Relaxed structures from a DFT study of these cases:
- tetrakis(dimethylamido)hafnium adsorbed on a full inhibitor layer of bis(dimethylamino)dimethylsilane (bound by SiMe2(NMe2)2 + 2 H* → SiC4H13N* + C2H7N; 2.0 per nm²) on amorphous WO3 with 4.1 OH per nm² (a model of tungsten's native oxide)
- the reaction [C4H12NSi]H* + Hf(NMe2)4 → [C4H12NSi]Hf(NMe2)3* + HNMe2 (Hf(NMe2)4 = tetrakis(dimethylamido)hafnium) at a full inhibitor layer of bis(dimethylamino)dimethylsilane (bound by SiMe2(NMe2)2 + 2 H* → SiC4H13N* + C2H7N; 2.0 per nm²) on amorphous WO3 with 4.1 OH per nm² (a model of tungsten's native oxide)
- tetrakis(dimethylamido)hafnium adsorbed on a full inhibitor layer of bis(dimethylamino)dimethylsilane (bound by SiMe2(NMe2)2 + 2 H* → SiC4H13N* + C2H7N; 2.0 per nm²), less one molecule per cell, on amorphous WO3 with 4.1 OH per nm² (a model of tungsten's native oxide)
- the reaction [C4H12NSi]H* + Hf(NMe2)4 → [C4H12NSi]Hf(NMe2)3* + HNMe2 (Hf(NMe2)4 = tetrakis(dimethylamido)hafnium) at a full inhibitor layer of bis(dimethylamino)dimethylsilane (bound by SiMe2(NMe2)2 + 2 H* → SiC4H13N* + C2H7N; 2.0 per nm²), less one molecule per cell, on amorphous WO3 with 4.1 OH per nm² (a model of tungsten's native oxide)
- the reaction O-H* + Hf(NMe2)4 → O-Hf(NMe2)3* + HNMe2 (Hf(NMe2)4 = tetrakis(dimethylamido)hafnium) at a full inhibitor layer of bis(dimethylamino)dimethylsilane (bound by SiMe2(NMe2)2 + 2 H* → SiC4H13N* + C2H7N; 2.0 per nm²), less one molecule per cell, on amorphous WO3 with 4.1 OH per nm² (a model of tungsten's native oxide)

They can include metastable forms and reference structures, such as a clean host or a free molecule. Learned potentials proposed many of the starting structures, and made any amorphous part.

A slab (C8H28N2O75Si2W24), relaxed in r2SCAN+rVV10 with the first 41 atoms held:
139
Lattice="13 0 0 -6.5 11.2583 0 0 0 27.5" pbc="T T F"
O 9.265 6.312 6
O 4.03 7.802 6.834
O 5.083 1.396 6.901
O 6.802 7.093 6.995
W 8.525 6.497 7.505
O 9.619 2.319 7.848
W 5.19 7.299 7.954
O -4.59 11.031 8.09
O 8.461 4.839 8.161
O -3.351 7.589 8.39
W 5.209 1.922 8.495
O -0.436 8.037 8.541
O 4.078 3.421 8.591
O 6.772 2.964 8.651
O 0 2.267 8.779
O 4.562 5.848 8.786
O 1.914 5.646 9.039
W 8.707 3.062 9.056
O 5.324 8.605 9.173
O 6.236 0.538 9.312
O -2.498 9.727 9.434
O 3.776 1.086 9.534
O 7.17 6.813 9.628
W -1.751 8.041 9.59
W 3.143 4.679 9.686
W -3.952 10.958 9.659
O -5.116 9.355 10.006
O -2.032 6.262 10.066
O 8.383 1.628 10.191
O 9.856 3.882 10.182
O 2.038 3.284 10.321
W 0.402 2.379 10.407
O 1.269 0.734 10.642
W 6.707 8.163 10.662
O -0.513 4.042 10.75
W 7.045 0.512 11.014
O 11.819 1.503 11.228
O 2.555 7.682 11.188
O 1.342 10.29 11.179
O 3.686 5.254 11.291
O -0.996 8.367 11.286
O 5.688 9.838 11.326
W -1.929 4.964 11.416
O 5.275 7.295 11.624
O 5.384 0.145 11.771
O -3.508 10.368 11.797
O 9.223 5.713 11.979
O 7.752 7.892 12.192
W 5.114 11.237 12.227
O -1.021 6.087 12.45
W 3.585 7.046 12.37
O 7.195 1.699 12.512
O 3.251 1.628 12.697
O 10.566 3.713 12.741
O 3.455 10.964 12.717
O 0.671 2.823 12.866
W 3.904 0.079 12.966
W 8.731 6.759 13.336
W -0.743 8.137 13.28
O 1.026 8.829 13.254
O -2.733 7.665 13.402
O 2.312 6.025 13.457
O 3.604 8.453 13.562
O 6.113 11.236 13.674
O -1.415 9.692 13.795
O 4.595 5.838 14.038
O 7.198 5.927 14.011
O 5.289 0.959 14.283
W 6.811 1.908 14.347
W 2.301 9.754 14.329
O 7.913 0.027 14.419
O 8.623 2.786 14.419
O 6.109 3.502 14.437
W 0.728 3.255 14.547
W 10.172 3.643 14.596
O 9.615 5.382 14.56
O -3.737 10.877 14.576
O 10.94 1.774 14.676
O -0.422 7.247 14.747
O 2.614 3.5 14.809
O -0.912 4.062 14.751
O 8.234 8.155 14.89
W 3.096 5.345 15.055
H 0.455 5.832 15.267
O 3.936 10.472 15.323
O 0.433 1.798 15.527
O 1.08 5.088 15.48
W 6.147 5.533 15.545
W -4.717 9.767 15.62
W 11.699 0.455 15.671
O 1.815 8.973 15.798
H -1.454 10.451 15.975
H 2.372 7.598 16.115
O 6.656 10.428 16.076
O 4.486 4.692 16.189
H -1.809 6.25 16.208
O 2.887 6.735 16.223
O 5.968 7.094 16.221
O 7.036 1.665 16.271
H 3.259 1.076 16.379
O 10.189 3.603 16.505
O 7.324 4.808 16.621
H 4.779 2.802 16.672
H -2.718 7.696 16.678
H -0.07 9.884 16.887
C -0.965 10.515 16.944
H 8.935 5.743 17.029
C -2.256 6.783 17.04
O -3.895 9.591 17.117
O 11.36 0.954 17.273
Si 6.13 0.934 17.378
C 3.329 1.55 17.354
H 2.57 2.328 17.428
N 4.677 2.166 17.481
H -0.234 4.774 17.718
N -3.288 5.928 17.695
H -1.63 10.106 17.706
H -1.49 7.032 17.774
Si 10.375 4.208 17.974
H 3.186 0.808 18.138
C -0.859 4.329 18.495
H 5.703 3.591 18.645
H 3.947 3.804 18.587
H -4.209 7.612 18.562
C 4.747 3.07 18.66
H -0.511 3.305 18.66
H 8.234 3.522 18.843
C 9.101 6.612 18.862
H 7.8 0.279 18.983
C 6.878 0.862 19.07
H 9.501 2.347 19.23
C 9.26 3.412 19.198
H 8.238 6.041 19.195
H -0.723 4.888 19.424
H 7.128 1.813 19.529
H 4.646 2.483 19.571
H 6.213 0.312 19.741
H -3.162 6.684 19.663
H 9.349 3.821 20.205

A slab (C16H52HfN6O75Si2W24), relaxed in r2SCAN+rVV10 with the first 41 atoms held:
176
Lattice="13 0 0 -6.5 11.2583 0 0 0 32.5" pbc="T T F"
O 9.265 6.312 6
O 4.03 7.802 6.834
O 5.083 1.396 6.901
O 6.802 7.093 6.996
W 8.525 6.497 7.505
O 9.619 2.319 7.848
W 5.19 7.299 7.954
O -4.59 11.031 8.09
O 8.461 4.839 8.161
O -3.351 7.589 8.39
W 5.209 1.922 8.495
O -0.436 8.037 8.541
O 4.078 3.421 8.591
O 6.772 2.964 8.651
O 0 2.267 8.779
O 4.562 5.848 8.786
O 1.914 5.646 9.039
W 8.707 3.062 9.056
O 5.324 8.605 9.173
O 6.236 0.538 9.312
O -2.498 9.727 9.434
O 3.776 1.086 9.534
O 7.17 6.813 9.628
W -1.751 8.041 9.59
W 3.143 4.679 9.686
W -3.952 10.958 9.659
O -5.116 9.355 10.006
O -2.032 6.262 10.066
O 8.383 1.628 10.191
O 9.856 3.882 10.182
O 2.038 3.284 10.321
W 0.402 2.379 10.408
O 1.269 0.734 10.642
W 6.707 8.163 10.662
O -0.513 4.042 10.75
W 7.045 0.512 11.014
O 11.819 1.503 11.228
O 2.555 7.682 11.188
O 1.342 10.29 11.179
O 3.686 5.254 11.291
O -0.996 8.367 11.286
O 5.678 9.83 11.316
W -1.94 4.957 11.415
O 5.28 7.283 11.615
O 5.384 0.18 11.749
O -3.499 10.374 11.76
O 9.196 5.727 11.987
O 7.727 7.907 12.219
W 5.122 11.235 12.222
W 3.586 7.045 12.365
O -1.046 6.085 12.456
O 7.286 1.616 12.578
O 3.258 1.647 12.661
O 10.497 3.716 12.742
O 3.466 10.989 12.711
O 0.686 2.79 12.812
W 3.897 0.093 12.932
W 8.721 6.774 13.347
W -0.738 8.139 13.29
O 1.028 8.823 13.302
O -2.763 7.688 13.392
O 2.331 6.067 13.457
O 3.646 8.462 13.561
O 6.14 11.225 13.663
O -1.426 9.7 13.751
O 4.635 5.8 14.03
O 7.17 5.97 14.092
O 5.317 0.935 14.222
W 6.877 1.782 14.406
O 6.25 3.441 14.44
W 2.348 9.702 14.382
O 7.95 0.007 14.537
W 0.749 3.266 14.484
O 9.602 5.389 14.547
O -3.771 10.872 14.485
O 10.999 1.8 14.636
O 8.684 2.74 14.631
W 10.209 3.673 14.621
O -0.877 4.103 14.639
O 2.618 3.483 14.717
O -0.506 7.265 14.776
W 3.151 5.31 15.028
O 8.229 8.143 14.963
H 0.483 5.843 15.232
O 3.99 10.491 15.306
O 1.119 5.11 15.433
O 0.462 1.828 15.498
W 6.183 5.275 15.53
W 11.75 0.489 15.632
W -4.683 9.791 15.608
O 1.919 8.913 15.826
H 4.099 2.202 15.944
H -1.33 10.126 15.86
O 4.563 4.415 16.096
O 6.692 10.452 16.084
O 3.159 6.52 16.326
H 3.484 0.594 16.386
O 6.813 1.529 16.371
O 10.441 3.736 16.526
H -2.964 6.318 16.483
O 5.721 6.714 16.504
O 7.429 4.658 16.574
C 3.649 1.606 16.727
H 0.08 9.578 16.749
C -0.855 10.143 16.838
H 2.705 2.052 17.032
O -3.776 9.733 17.063
O 11.393 0.998 17.232
Si 6.119 0.541 17.442
H 4.473 9.184 17.365
C -2.818 6.509 17.543
H 7.335 7.969 17.456
H 1.782 6.331 17.603
H -1.495 9.629 17.555
H 2.557 4.071 17.824
H 0.785 4.211 17.817
H -1.754 6.446 17.768
H -3.196 7.497 17.799
N 4.572 1.541 17.893
H 7.966 2.657 17.928
H 8.495 5.409 17.916
H 3.091 10.103 17.887
H 4.879 2.501 18.079
Si 10.129 3.748 18.094
Hf 4.395 6.697 18.216
N 9.445 5.473 18.328
C 3.92 9.488 18.267
C 1.696 4.468 18.364
N 1.87 5.912 18.526
C 7.137 8.274 18.483
H 6.774 9.316 18.47
H 9.227 1.614 18.608
C 8.801 2.619 18.623
H 6.368 4.373 18.602
H 3.495 0.028 18.873
H -0.841 2.739 18.915
H 4.587 10.133 18.857
H -0.172 6.288 18.989
N 3.464 8.332 19.004
H 8.104 8.322 19.012
H 1.421 11.152 18.972
C 6.909 0.28 19.103
C 3.846 1.037 19.088
N 6.226 7.343 19.095
H 2.989 1.683 19.276
C -1.443 3.584 19.254
H 1.666 3.991 19.345
H -0.8 4.452 19.348
H 0.959 7.6 19.33
C 0.835 6.521 19.354
C 5.827 4.344 19.549
N 4.558 5.029 19.461
H 8.459 2.828 19.638
H -0.165 10.753 19.604
H 6.961 1.147 19.757
H 5.689 3.284 19.836
C 9.343 5.837 19.762
H 8.714 6.715 19.868
H 4.504 1.039 19.954
H -2.656 6.036 20.144
H -1.832 3.336 20.245
H 6.485 4.782 20.321
H 8.898 5.014 20.32
C 2.956 8.676 20.305
H 2.008 9.236 20.255
H 0.907 6.173 20.388
C 6.131 7.644 20.506
C 3.824 4.825 20.688
H 2.905 5.409 20.704
H 5.826 8.686 20.697
H 3.553 3.765 20.838
H 2.775 7.782 20.907
H 3.66 9.311 20.864
H 5.408 6.995 21.007
H 7.099 7.513 21.025
H 4.416 5.116 21.574

A slab (C14H45HfN5O75Si2W24), relaxed in r2SCAN+rVV10 with the first 41 atoms held:
166
Lattice="13 0 0 -6.5 11.2583 0 0 0 32.5" pbc="T T F"
O 9.265 6.312 6
O 4.03 7.802 6.834
O 5.083 1.396 6.901
O 6.802 7.093 6.996
W 8.525 6.497 7.505
O 9.619 2.319 7.848
W 5.19 7.299 7.954
O -4.59 11.031 8.09
O 8.461 4.839 8.161
O -3.351 7.589 8.39
W 5.209 1.922 8.495
O -0.436 8.037 8.541
O 4.078 3.421 8.591
O 6.772 2.964 8.651
O 0 2.267 8.779
O 4.562 5.848 8.786
O 1.914 5.646 9.039
W 8.707 3.062 9.056
O 5.324 8.605 9.173
O 6.236 0.538 9.312
O -2.498 9.727 9.434
O 3.776 1.086 9.534
O 7.17 6.813 9.628
W -1.751 8.041 9.59
W 3.143 4.679 9.686
W -3.952 10.958 9.659
O -5.116 9.355 10.006
O -2.032 6.262 10.066
O 8.383 1.628 10.191
O 9.856 3.882 10.182
O 2.038 3.284 10.321
W 0.402 2.379 10.408
O 1.269 0.734 10.642
W 6.707 8.163 10.662
O -0.513 4.042 10.75
W 7.045 0.512 11.014
O 11.819 1.503 11.228
O 2.555 7.682 11.188
O 1.342 10.29 11.179
O 3.686 5.254 11.291
O -0.996 8.367 11.286
O 5.683 9.832 11.33
W -1.932 4.96 11.42
O 5.281 7.291 11.624
O 5.382 0.149 11.755
O -3.507 10.364 11.781
O 9.207 5.712 12.003
O 7.751 7.898 12.209
W 5.118 11.24 12.229
W 3.582 7.058 12.376
O 7.241 1.65 12.535
O -1.033 6.087 12.451
O 3.246 1.647 12.638
O 3.46 11.004 12.724
O 10.552 3.717 12.756
W 3.897 0.102 12.934
O 0.635 2.809 12.85
W -0.726 8.17 13.275
O 1.022 8.879 13.268
W 8.733 6.772 13.352
O -2.74 7.667 13.412
O 2.325 6.051 13.453
O 3.614 8.472 13.563
O 6.12 11.244 13.677
O -1.429 9.706 13.802
O 4.622 5.837 14.054
O 7.168 6.006 14.096
O 5.291 0.979 14.225
W 6.838 1.865 14.362
O 6.219 3.522 14.365
W 2.32 9.752 14.378
O 7.922 0.051 14.525
O 8.65 2.743 14.477
W 0.72 3.253 14.526
O -3.742 10.919 14.528
W 10.177 3.642 14.618
O 9.593 5.375 14.575
O 10.96 1.777 14.701
O 2.604 3.459 14.736
O -0.405 7.257 14.724
O -0.917 4.072 14.763
W 3.13 5.284 15.018
O 8.263 8.168 14.961
H 0.497 5.848 15.206
O 3.976 10.461 15.348
O 1.099 5.087 15.422
O 0.447 1.807 15.532
W 6.174 5.33 15.542
W -4.657 9.81 15.618
W 11.732 0.461 15.679
O 1.853 8.945 15.799
H 4.004 1.981 15.922
O 4.581 4.442 16.102
H -1.343 10.413 16.11
O 6.706 10.444 16.068
H -1.697 6.222 16.154
O 6.855 1.738 16.306
O 3.031 6.462 16.335
O 10.203 3.6 16.533
O 5.749 6.807 16.495
O 7.424 4.714 16.575
H -2.555 7.7 16.621
H 3.273 0.667 16.888
C 3.599 1.702 16.887
H 0.129 9.858 16.881
H 9.073 5.803 17.032
C -2.106 6.781 16.988
C -0.784 10.438 17.046
H 2.768 2.36 17.137
O -3.777 9.704 17.094
O 11.401 0.935 17.292
Si 6.224 0.878 17.504
H -0.126 4.703 17.586
N -3.142 5.966 17.684
H -1.314 7.019 17.697
H 0.848 7.844 17.695
H 6.967 8.576 17.752
H -1.371 9.944 17.822
N 4.647 1.833 17.938
H 4.882 2.833 17.976
Si 10.484 4.23 17.976
Hf 4.274 6.843 18.061
H 2.121 9.89 18.178
H 1.425 6.313 18.338
C -0.725 4.303 18.406
C 1.374 7.386 18.543
H -0.404 3.272 18.586
H -3.873 7.721 18.577
N 2.697 7.946 18.722
C 6.626 8.871 18.742
H 6.294 9.92 18.691
H 8.261 0.796 18.82
H 6.259 4.782 18.777
C -3.682 6.689 18.863
H 8.38 3.61 19.028
C 2.636 9.36 18.991
C 7.21 0.961 19.066
H 3.638 9.783 19.075
H 3.785 0.371 19.171
C 4.066 1.422 19.243
H 8.39 6.222 19.188
N 5.59 7.972 19.174
C 9.429 3.544 19.316
H -0.523 4.886 19.308
N 4.255 5.184 19.306
H 3.176 2.019 19.437
H 7.49 8.845 19.424
H 9.685 2.494 19.462
H 0.762 7.52 19.453
H 7.133 1.921 19.575
C 5.584 4.702 19.636
H -2.945 6.664 19.667
H 6.908 0.173 19.758
H 5.57 3.645 19.948
H 2.09 9.572 19.926
H 4.787 1.563 20.043
H 2.352 5.366 20.177
H 9.575 4.065 20.265
C 3.345 4.982 20.414
H 6.039 5.26 20.473
C 5.319 8.152 20.585
H 3.24 3.916 20.667
H 5.047 9.193 20.823
H 4.493 7.519 20.914
H 6.204 7.91 21.196
H 3.686 5.485 21.335

A slab (C16H52HfN6O75Si2W24), relaxed in r2SCAN+rVV10 with the first 41 atoms held:
176
Lattice="13 0 0 -6.5 11.2583 0 0 0 32.5" pbc="T T F"
O 9.265 6.312 6
O 4.03 7.802 6.834
O 5.083 1.396 6.901
O 6.802 7.093 6.996
W 8.525 6.497 7.505
O 9.619 2.319 7.848
W 5.19 7.299 7.954
O -4.59 11.031 8.09
O 8.461 4.839 8.161
O -3.351 7.589 8.39
W 5.209 1.922 8.495
O -0.436 8.037 8.541
O 4.078 3.421 8.591
O 6.772 2.964 8.651
O 0 2.267 8.779
O 4.562 5.848 8.786
O 1.914 5.646 9.039
W 8.707 3.062 9.056
O 5.324 8.605 9.173
O 6.236 0.538 9.312
O -2.498 9.727 9.434
O 3.776 1.086 9.534
O 7.17 6.813 9.628
W -1.751 8.041 9.59
W 3.143 4.679 9.686
W -3.952 10.958 9.659
O -5.116 9.355 10.006
O -2.032 6.262 10.066
O 8.383 1.628 10.191
O 9.856 3.882 10.182
O 2.038 3.284 10.321
W 0.402 2.379 10.408
O 1.269 0.734 10.642
W 6.707 8.163 10.662
O -0.513 4.042 10.75
W 7.045 0.512 11.014
O 11.819 1.503 11.228
O 2.555 7.682 11.188
O 1.342 10.29 11.179
O 3.686 5.254 11.291
O -0.996 8.367 11.286
O 5.689 9.839 11.345
W -1.932 4.959 11.42
O 5.28 7.294 11.625
O 5.377 0.134 11.744
O -3.516 10.381 11.781
O 9.212 5.697 11.97
O 7.761 7.905 12.181
W 5.11 11.244 12.231
O -1.019 6.075 12.448
W 3.585 7.049 12.371
O 7.204 1.659 12.532
O 3.254 1.692 12.567
O 3.45 10.991 12.723
O 10.572 3.716 12.777
W 3.888 0.152 12.913
O 0.643 2.832 12.898
W 8.732 6.764 13.313
W -0.769 8.161 13.281
O 1.011 8.839 13.274
O -2.73 7.671 13.35
O 2.318 6.047 13.464
O 3.609 8.476 13.546
O 12.596 0.017 13.69
O -1.446 9.698 13.809
O 4.6 5.86 14.029
O 7.202 5.961 13.988
O 5.245 0.955 14.222
W 2.301 9.756 14.327
W 6.759 1.911 14.367
O 6.082 3.511 14.379
O 7.919 0.027 14.458
O 8.592 2.816 14.46
O -3.801 10.995 14.488
W 0.72 3.269 14.573
W 10.137 3.663 14.624
O 9.634 5.417 14.555
O 10.906 1.799 14.775
O 2.606 3.511 14.816
O -0.923 4.075 14.817
O -0.483 7.246 14.76
O -4.729 8.227 14.847
W 3.121 5.35 15.065
H 0.5 5.874 15.163
O 3.953 10.463 15.32
O 1.082 5.123 15.46
W 6.162 5.562 15.538
O 0.424 1.816 15.567
W -4.678 9.843 15.554
W 11.703 0.448 15.687
O 1.843 8.958 15.801
H 2.392 7.598 16.1
O 6.692 10.433 16.078
O 6.88 1.65 16.243
O 4.499 4.745 16.188
H -1.294 5.865 16.183
O 6.019 7.117 16.243
O 2.887 6.731 16.253
H -1.21 10.437 16.31
H 4.504 2.482 16.436
H -2.314 7.857 16.438
O 7.353 4.796 16.537
O 10.157 3.698 16.558
H -3.561 6.602 16.684
H 3.742 0.995 17.008
O -3.754 9.737 17.012
H 0.253 9.774 17.011
C -2.657 7.056 17.086
N -1.572 6.035 17.162
C -0.606 10.416 17.221
O 11.392 0.845 17.326
C 4.124 1.97 17.319
H -0.108 7.537 17.327
Si 6.52 0.852 17.618
H 3.302 2.582 17.696
H 0.075 3.435 17.775
Si -2.19 4.405 17.838
H 0.453 5.918 17.779
C -0.379 6.614 17.839
H 6.489 3.448 17.911
H -1.202 9.955 18.011
H -2.845 7.443 18.085
H 8.631 1.804 18.313
H 1.603 1.421 18.355
N 5.168 1.804 18.371
H -3.416 10.87 18.448
C -0.71 3.545 18.527
H 8.657 0.069 18.562
H 8.632 5.171 18.642
H -5.769 11.162 18.558
C 8.039 0.962 18.68
C 5.777 3.141 18.681
H 5.004 3.903 18.733
H -1.015 2.539 18.82
H -0.631 6.82 18.88
C 1.428 0.594 19.041
H 2.172 3.612 19.066
C 9.543 4.806 19.122
H -0.304 4.068 19.395
H 3.221 4.988 19.427
H -4.656 9.239 19.407
N -3.79 11.166 19.357
H 6.295 3.088 19.643
H 7.826 1.114 19.738
H 9.293 3.888 19.661
C 2.656 4.157 19.877
H -3.104 5.535 19.856
H 0.98 0.967 19.962
C -4.093 9.902 20.067
H -1.148 10.253 20.181
H -3.17 9.407 20.369
Hf 4.046 1.352 20.522
H 1.858 4.604 20.493
H 0.561 10.462 20.509
N 3.49 3.288 20.672
C -0.437 10.598 20.945
H -4.673 10.127 20.959
N 5.8 0.717 21.308
H 4.714 4.795 21.525
C 4.035 3.981 21.82
H -0.525 9.914 21.804
H 1.451 2.297 21.933
H 7.735 1.077 22.063
N 2.956 0.859 22.218
C 6.679 1.181 22.352
H 3.238 4.416 22.441
H 0.852 0.729 22.516
H 4.593 3.291 22.463
C 1.685 1.45 22.582
H 6.5 2.235 22.57
H -2.243 10.63 22.938
H -3.959 10.268 23.188
C -3.21 11.078 23.168
H 6.541 0.613 23.285
H 1.697 1.813 23.622
H 3.34 0.218 24.193

A slab (C14H45HfN5O75Si2W24), relaxed in r2SCAN+rVV10 with the first 41 atoms held:
166
Lattice="13 0 0 -6.5 11.2583 0 0 0 32.5" pbc="T T F"
O 9.265 6.312 6
O 4.03 7.802 6.834
O 5.083 1.396 6.901
O 6.802 7.093 6.996
W 8.525 6.497 7.505
O 9.619 2.319 7.848
W 5.19 7.299 7.954
O -4.59 11.031 8.09
O 8.461 4.839 8.161
O -3.351 7.589 8.39
W 5.209 1.922 8.495
O -0.436 8.037 8.541
O 4.078 3.421 8.591
O 6.772 2.964 8.651
O 0 2.267 8.779
O 4.562 5.848 8.786
O 1.914 5.646 9.039
W 8.707 3.062 9.056
O 5.324 8.605 9.173
O 6.236 0.538 9.312
O -2.498 9.727 9.434
O 3.776 1.086 9.534
O 7.17 6.813 9.628
W -1.751 8.041 9.59
W 3.143 4.679 9.686
W -3.952 10.958 9.659
O -5.116 9.355 10.006
O -2.032 6.262 10.066
O 8.383 1.628 10.191
O 9.856 3.882 10.182
O 2.038 3.284 10.321
W 0.402 2.379 10.408
O 1.269 0.734 10.642
W 6.707 8.163 10.662
O -0.513 4.042 10.75
W 7.045 0.512 11.014
O 11.819 1.503 11.228
O 2.555 7.682 11.188
O 1.342 10.29 11.179
O 3.686 5.254 11.291
O -0.996 8.367 11.286
O 5.685 9.838 11.341
W -1.931 4.962 11.422
O 5.281 7.294 11.624
O 5.385 0.143 11.755
O -3.507 10.382 11.783
O 9.22 5.703 11.979
O 7.759 7.9 12.184
W 5.105 11.242 12.229
O -1.017 6.082 12.447
W 3.585 7.051 12.372
O 7.216 1.674 12.526
O 3.256 1.684 12.589
O 3.445 10.987 12.727
O 10.573 3.717 12.776
W 3.889 0.142 12.929
O 0.651 2.824 12.88
W 8.736 6.772 13.324
W -0.76 8.158 13.277
O 1.016 8.835 13.274
O -2.725 7.678 13.353
O 2.322 6.041 13.459
O 3.608 8.475 13.549
O 12.595 0.012 13.683
O -1.432 9.7 13.802
O 4.605 5.862 14.032
O 7.216 5.954 14.007
O 5.262 0.965 14.228
W 6.77 1.93 14.348
W 2.304 9.762 14.329
O 6.084 3.524 14.355
O 7.913 0.029 14.462
O 8.599 2.825 14.472
O -3.775 10.984 14.508
W 0.729 3.261 14.556
W 10.152 3.666 14.625
O 9.65 5.419 14.56
O 10.914 1.799 14.764
O 2.612 3.505 14.8
O -0.908 4.076 14.794
O -0.477 7.244 14.757
O -4.725 8.217 14.853
W 3.126 5.345 15.06
H 0.509 5.864 15.156
O 3.948 10.468 15.321
O 1.09 5.115 15.453
W 6.162 5.548 15.544
O 0.425 1.811 15.55
W -4.679 9.835 15.568
W 11.705 0.451 15.69
O 1.844 8.957 15.8
H 2.404 7.6 16.094
O 6.684 10.438 16.076
H -1.151 10.458 16.106
O 6.893 1.695 16.244
O 4.497 4.719 16.183
H -1.278 5.903 16.166
O 2.892 6.728 16.244
O 6.013 7.101 16.253
H 4.315 2.37 16.422
H -2.359 7.847 16.437
O 10.203 3.701 16.559
O 7.325 4.768 16.569
H -3.564 6.561 16.72
O -3.783 9.721 17.029
H 0.157 9.709 17.001
H 3.611 0.87 17.087
C -2.663 7.04 17.098
C -0.673 10.411 17.089
N -1.547 6.051 17.151
O 11.376 0.865 17.319
C 3.994 1.861 17.332
H -0.119 7.586 17.299
Si 6.498 0.809 17.535
H 0.204 3.496 17.702
H 0.487 5.984 17.744
H 3.193 2.471 17.767
H 6.192 3.537 17.844
Si -2.099 4.398 17.822
C -0.362 6.658 17.815
H -1.417 10.021 17.787
H -2.836 7.43 18.099
N 5.119 1.736 18.314
H -5.415 11.08 18.327
H 8.675 0.113 18.394
C -0.575 3.574 18.463
C 7.928 0.845 18.713
H 8.405 1.826 18.656
C 5.631 3.097 18.672
H 8.723 5.076 18.697
H -0.843 2.556 18.754
H 1.532 1.426 18.905
H 4.797 3.759 18.913
H -0.609 6.858 18.858
C 1.359 0.391 19.219
C 9.666 4.76 19.151
H -0.172 4.103 19.329
H -4.383 9.099 19.32
H 6.3 3.017 19.532
H 9.483 3.845 19.72
H 7.657 0.64 19.751
H 0.494 0.394 19.896
H -2.992 5.522 19.855
H -1.057 9.775 19.9
N -3.964 11.084 19.87
Hf 4.094 1.029 20.184
C -4.172 9.691 20.217
H -3.291 9.28 20.713
H 0.466 9.977 20.764
H -5.023 9.583 20.902
C -0.626 10.019 20.877
H 1.34 2.377 21.026
H 1.87 4.068 20.991
N 3.42 2.647 21.179
N 5.433 0.068 21.335
H 4.298 4.573 21.296
C 2.062 3.082 21.438
H 5.409 3.232 21.587
H -0.924 9.227 21.578
C 4.382 3.575 21.746
H 1.873 3.168 22.517
C 6.017 0.41 22.615
H 7.112 0.476 22.552
H 4.238 3.68 22.83
H 5.635 1.368 22.97
H -0.722 10.911 23.373
